Relaxed structures from a DFT study of the aqueous cleavage of the Ge-H bond of GeH(GeH3)2-H (a cluster model of germanium) by OH⁻; 3 further explicit waters

They can include metastable forms and fragments. Learned potentials proposed many of the starting structures.

The reactants' complex (3 Ge, 15 H and 4 O atoms, charge -1, singlet), relaxed in B3LYP-D4 in a continuum of water:
22
pbc="F F F"
Ge 0.617 1.632 2.02
Ge 0.283 -0.765 1.746
Ge -2.029 -1.309 1.211
H 1.229 -1.32 0.658
O 2.763 0.853 -0.96
O -0.122 -2.113 -1.994
O -1.521 1.679 -1.699
O 0.628 0.362 -2.376
H -0.249 2.142 3.193
H 0.211 2.404 0.752
H 2.092 1.955 2.34
H 0.658 -1.475 3.069
H -2.198 -2.816 0.922
H -2.527 -0.532 -0.024
H -2.943 -0.942 2.4
H 2.673 0.277 -0.187
H 1.932 0.66 -1.518
H 0.127 -2.301 -1.077
H -1.944 1.108 -1.04
H -0.683 1.17 -1.974
H 0.179 -1.153 -2.147
H 0.823 0.483 -3.316

The products' complex (3 Ge, 15 H and 4 O atoms, charge -1, singlet), relaxed in B3LYP-D4 in a continuum of water:
22
pbc="F F F"
Ge -0.406 -2.379 1.081
Ge 1.054 -0.725 0.014
Ge 2.018 0.752 1.714
H -1.762 1.087 1.669
O 0.149 0.219 -1.195
O -0.105 2.752 -0.602
O 0.86 -0.086 -3.683
O -2.421 -0.266 -1.221
H -1.063 -3.327 0.051
H 0.387 -3.257 2.078
H -1.543 -1.697 1.874
H 2.214 -1.48 -0.702
H 2.885 -0.049 2.715
H 2.918 1.846 1.094
H 0.916 1.465 2.529
H -2.311 1.575 1.47
H 0 1.768 -0.822
H -0.689 2.76 0.17
H 0.472 -0.926 -3.966
H 0.588 0.01 -2.709
H -1.424 -0.086 -1.198
H -2.738 0.041 -0.36

An intermediate (3 Ge, 15 H and 4 O atoms, charge -1, singlet), relaxed in B3LYP-D4 in a continuum of water:
22
pbc="F F F"
Ge -1.166 1.668 -0.7
Ge -1.312 -0.092 0.992
Ge -0.171 0.481 3.082
H 1.707 -1.44 -0.374
O -0.642 -1.664 0.334
O 2.557 0.678 0.624
O 1.184 -0.671 -2.694
O -1.316 -1.968 -2.356
H 0.304 1.968 -1.061
H -1.912 1.281 -1.993
H -1.795 2.963 -0.141
H -2.79 -0.461 1.257
H 0.551 1.838 2.965
H 0.868 -0.6 3.439
H -1.187 0.579 4.242
H -1.217 -1.936 -1.377
H 2.209 -0.177 0.22
H 1.834 1.308 0.484
H 1.032 0.283 -2.612
H 1.425 -0.962 -1.758
H 0.335 -1.567 0.077
H -0.497 -1.511 -2.65
